Relaxed structures: Mg4Ga2N

In Mg4Ga2N, every Mg atom was replaced by Cu or Zn. Each began in the structure of Mg4Ga2N, and the atoms and the lattice relaxed within its symmetry.

Mg4Ga2N (I41/amd), relaxed in PBEsol (Quantum ESPRESSO):
{"group": "I4_1/amd", "origin": 2, "cell": {"a": 4.228, "c": 25.208}, "sites": [["Ga", "8e", 0, 0.25, 0.2845], ["Mg", "8e", 0, 0.25, 0.1225], ["Mg", "8e", 0, 0.25, 0.7914], ["N", "4a", 0, 0.25, 0.875]]}

Cu4Ga2N (I41/amd), relaxed in PBEsol (Quantum ESPRESSO):
{"group": "I4_1/amd", "origin": 2, "cell": {"a": 3.676, "c": 25.85}, "sites": [["Cu", "8e", 0, 0.25, 0.1456], ["Cu", "8e", 0, 0.25, 0.7846], ["Ga", "8e", 0, 0.25, 0.2885], ["N", "4a", 0, 0.25, 0.875]]}

Zn4Ga2N (I41/amd), unstable to distortion according to a learned potential, relaxed in PBEsol (Quantum ESPRESSO):
{"group": "I4_1/amd", "origin": 2, "cell": {"a": 4.16, "c": 23.063}, "sites": [["Ga", "8e", 0, 0.25, 0.2888], ["N", "4a", 0, 0.25, 0.875], ["Zn", "8e", 0, 0.25, 0.1343], ["Zn", "8e", 0, 0.25, 0.7829]]}

Zn4Ga2N (I41/amd), held on the lattice of Mg4Ga2N, relaxed in r2SCAN (VASP):
{"group": "I4_1/amd", "origin": 2, "cell": {"a": 4.22, "c": 25.237}, "sites": [["Ga", "8e", 0, 0.25, 0.2848], ["N", "4a", 0, 0.25, 0.875], ["Zn", "8e", 0, 0.25, 0.1063], ["Zn", "8e", 0, 0.25, 0.7873]]}

Zn4Ga2N (I41/amd), held on the lattice of Mg4Ga2N, relaxed in PBEsol (Quantum ESPRESSO):
{"group": "I4_1/amd", "origin": 2, "cell": {"a": 4.228, "c": 25.208}, "sites": [["Ga", "8e", 0, 0.25, 0.7859], ["N", "4b", 0, 0.25, 0.375], ["Zn", "8e", 0, 0.25, 0.1419], ["Zn", "8e", 0, 0.25, 0.2868]]}
